Relaxed surfaces of TiSSe (P3m1)

Miller indices refer to the conventional cell with roughly a = 3.5 Å, c = 5.9 Å. A slab's termination, or an adsorbate's site, needn't be the most stable one. Unless it was free, the lattice is the bulk crystal's, which may come from another functional.

A (0001) slab (2 S, 2 Se and 2 Ti atoms), relaxed in RPBE with the first 2 atoms held:
6
Lattice="3.4761 0 0 -1.7381 3.0104 0 0 0 23.5914" pbc="T T F"
S 0 2.007 10.31
Se 1.738 1.003 13.281
Se 1.738 1.003 7.304
Ti 0 0 8.946
Ti 0 0 14.922
S 0 2.007 16.282

A (0001) slab (2 S, 2 Se and 2 Ti atoms), relaxed in RPBE with the first 3 atoms held:
6
Lattice="3.4761 0 0 -1.7381 3.0104 0 0 0 23.5914" pbc="T T F"
Se 1.738 1.003 6.054
Ti 0 0 7.696
S 0 2.007 9.06
Se 1.738 1.003 13.971
Ti 0 0 15.612
S 0 2.007 16.969

A (0001) slab with H added as an adsorbate (1 H, 6 S, 6 Se and 6 Ti atoms), relaxed in RPBE with the first 9 atoms held:
19
Lattice="0 6.0209 0 -5.2142 3.0104 0 0 0 23.5914" pbc="T T F"
Se -1.738 1.003 6.054
Se -3.476 4.014 6.054
Se 0 4.014 6.054
Ti 0 0 7.696
Ti -1.738 3.01 7.696
Ti -3.476 6.021 7.696
S -3.476 2.007 9.06
S 0 2.007 9.06
S -1.738 5.017 9.06
Se -1.688 1.081 13.894
Se 0 4.006 13.894
Se -3.526 4.092 13.894
Ti -1.881 3.142 15.483
Ti 0 5.905 15.483
Ti -3.333 6.153 15.483
S 0 2.056 16.799
S -3.476 2.056 16.934
S -1.738 5.066 16.934
H 0 2.056 18.153

A (0001) slab with H added as an adsorbate (1 H, 6 S, 6 Se and 6 Ti atoms), relaxed in RPBE with the first 9 atoms held:
19
Lattice="0 6.0209 0 -5.2142 3.0104 0 0 0 23.5914" pbc="T T F"
S -3.476 2.007 6.06
S 0 2.007 6.06
S -1.738 5.017 6.06
Ti 0 0 7.42
Ti -1.738 3.01 7.42
Ti -3.476 6.021 7.42
Se -1.738 1.003 9.06
Se -3.476 4.014 9.06
Se 0 4.014 9.06
S -3.476 2.081 14.519
S -5.15 4.98 14.519
S -1.802 4.98 14.519
Ti -1.594 2.927 15.867
Ti -0.144 5.938 15.867
Ti -3.476 6.187 15.867
Se -3.476 4.014 17.37
Se -1.738 1.003 17.545
Se 0 4.014 17.545
H -3.476 4.014 18.849

A (0001) slab (6 S, 6 Se and 6 Ti atoms), relaxed in RPBE with the first 9 atoms held:
18
Lattice="0 6.0209 0 -5.2142 3.0104 0 0 0 23.5914" pbc="T T F"
Se -1.738 1.003 6.054
Se -3.476 4.014 6.054
Se 0 4.014 6.054
Ti 0 0 7.696
Ti -1.738 3.01 7.696
Ti -3.476 6.021 7.696
S -3.476 2.007 9.06
S 0 2.007 9.06
S -1.738 5.017 9.06
Se -3.476 3.89 13.97
Se 0 3.89 13.971
Se -1.738 6.9 13.97
Ti -1.738 2.886 15.614
Ti -3.476 5.896 15.614
Ti 0 5.896 15.614
S 0 1.883 16.972
S -1.738 4.893 16.972
S -3.476 7.904 16.972
